Relaxed crystal structures

LiCaCoF6 (C2/c), relaxed in r2SCAN+U:
{"group": "C2/c", "cell": {"a": 5.115, "b": 8.706, "c": 9.84, "beta": 90.2}, "sites": [["Li", "4e", 0, 0.3306, 0.25], ["Ca", "4a", 0, 0, 0], ["Co", "4e", 0, 0.6667, 0.25], ["F", "8f", 0.1446, 0.493, 0.8599], ["F", "8f", 0.1697, 0.1849, 0.8611], ["F", "8f", 0.1872, 0.1744, 0.3602]]}

NiCoMnF6 (P312), relaxed in r2SCAN+U:
{"group": "P312", "cell": {"a": 5.26, "c": 4.374}, "sites": [["Ni", "1a", 0, 0, 0], ["Mn", "1d", "1/3", "2/3", 0.5], ["Co", "1f", "2/3", "1/3", 0.5], ["F", "6l", 0.3296, 0.0089, 0.2519]]}

CoMnPdF6 (P312), relaxed in r2SCAN+U:
{"group": "P312", "cell": {"a": 5.378, "c": 4.566}, "sites": [["Pd", "1a", 0, 0, 0], ["Mn", "1d", "1/3", "2/3", 0.5], ["Co", "1f", "2/3", "1/3", 0.5], ["F", "6l", 0.3453, 0.0076, 0.2654]]}

NiCoMnF6 (P-31c), relaxed in r2SCAN+U:
{"group": "P-31c", "cell": {"a": 5.261, "c": 8.735}, "sites": [["Ni", "2b", 0, 0, 0], ["Mn", "2c", "1/3", "2/3", 0.25], ["Co", "2d", "2/3", "1/3", 0.25], ["F", "12i", 0.3306, 0.0105, 0.1257]]}

CsCoMnF6 (C2/m), relaxed in r2SCAN+U:
{"group": "C2/m", "cell": {"a": 12.805, "b": 7.215, "c": 7.674, "beta": 126.62}, "sites": [["Cs", "4i", 0.3775, 0, 0.6307], ["Co", "4e", 0.25, 0.25, 0], ["Mn", "2a", 0, 0, 0], ["Mn", "2c", 0, 0, 0.5], ["F", "4i", 0.0763, 0, 0.3259], ["F", "4i", 0.3275, 0, 0.0721], ["F", "8j", 0.1201, 0.1861, 0.065], ["F", "8j", 0.1198, 0.1859, 0.6767]]}

CuCoMnF6 (P42nm), relaxed in r2SCAN+U:
{"group": "P4_2nm", "cell": {"a": 4.688, "c": 9.764}, "sites": [["Cu", "2a", 0, 0, 0], ["Mn", "2a", 0, 0, 0.3329], ["Co", "2a", 0, 0, 0.6655], ["F", "4c", 0.2909, 0.2909, 0.0015], ["F", "4c", 0.3082, 0.3082, 0.33], ["F", "4c", 0.2987, 0.2987, 0.6641]]}
